Relaxed crystal structures

Bi4Si3S12 (I-43d), relaxed in r2SCAN+rVV10:
{"group": "I-43d", "cell": {"a": 12.304}, "sites": [["Bi", "16c", 0.0794, 0.0794, 0.0794], ["Si", "12a", 0.375, 0, 0.25], ["S", "48e", 0.0936, 0.1272, 0.2967]]}

CdIn2S4 (Fd-3m), relaxed in r2SCAN+rVV10:
{"group": "Fd-3m", "origin": 2, "cell": {"a": 10.873}, "sites": [["Cd", "8a", 0.125, 0.125, 0.125], ["In", "16d", 0.5, 0.5, 0.5], ["S", "32e", 0.2593, 0.2593, 0.2593]]}

ZnIn2S4 (Fd-3m), relaxed in r2SCAN+rVV10:
{"group": "Fd-3m", "origin": 2, "cell": {"a": 10.6}, "sites": [["Zn", "8a", 0.125, 0.125, 0.125], ["In", "16d", 0.5, 0.5, 0.5], ["S", "32e", 0.2538, 0.2538, 0.2538]]}

In2S3 (Ia-3), relaxed in r2SCAN+rVV10:
{"group": "Ia-3", "cell": {"a": 12.225}, "sites": [["In", "8b", 0.25, 0.25, 0.25], ["In", "24d", 0.4498, 0, 0.25], ["S", "48e", 0.3887, 0.1648, 0.3892]]}

MgIn2S4 (Fd-3m), relaxed in r2SCAN+rVV10:
{"group": "Fd-3m", "origin": 2, "cell": {"a": 10.764}, "sites": [["Mg", "8a", 0.125, 0.125, 0.125], ["In", "16d", 0.5, 0.5, 0.5], ["S", "32e", 0.2569, 0.2569, 0.2569]]}

Bi2CdS4 (Fd-3m), relaxed in r2SCAN+rVV10:
{"group": "Fd-3m", "origin": 2, "cell": {"a": 11.423}, "sites": [["Cd", "8a", 0.125, 0.125, 0.125], ["Bi", "16d", 0.5, 0.5, 0.5], ["S", "32e", 0.2539, 0.2539, 0.2539]]}

CoIn2S4 (Fd-3m), relaxed in r2SCAN+rVV10:
{"group": "Fd-3m", "origin": 2, "cell": {"a": 10.542}, "sites": [["Co", "8a", 0.125, 0.125, 0.125], ["In", "16d", 0.5, 0.5, 0.5], ["S", "32e", 0.2524, 0.2524, 0.2524]]}

ZnIn2S4 (R3m), relaxed in r2SCAN+rVV10:
{"group": "R3m", "cell": {"a": 3.875, "c": 36.669}, "sites": [["Zn", "3a", 0, 0, 0.3996], ["In", "3a", 0, 0, 0.1704], ["In", "3a", 0, 0, 0.9454], ["S", "3a", 0, 0, 0.0523], ["S", "3a", 0, 0, 0.3076], ["S", "3a", 0, 0, 0.4697], ["S", "3a", 0, 0, 0.8789]]}

ZnIn2S4 (I-4), relaxed in r2SCAN+rVV10:
{"group": "I-4", "cell": {"a": 5.457, "c": 11.119}, "sites": [["Zn", "2a", 0, 0, 0], ["In", "2b", 0, 0, 0.5], ["In", "2c", 0, 0.5, 0.25], ["S", "8g", 0.2575, 0.221, 0.1286]]}

ZnIn2S4 (P21/m), relaxed in r2SCAN+rVV10:
{"group": "P2_1/m", "cell": {"a": 6.691, "b": 3.869, "c": 12.558, "beta": 100.12}, "sites": [["In", "2e", 0.2428, 0.25, -0.0037], ["Zn", "2e", 0.0127, 0.25, 0.3056], ["In", "2e", 0.5284, 0.75, 0.3152], ["S", "2e", 0.956, 0.25, 0.1139], ["S", "2e", 0.4515, 0.75, 0.1099], ["S", "2e", 0.3594, 0.25, 0.3804], ["S", "2e", 0.8931, 0.75, 0.3729]]}
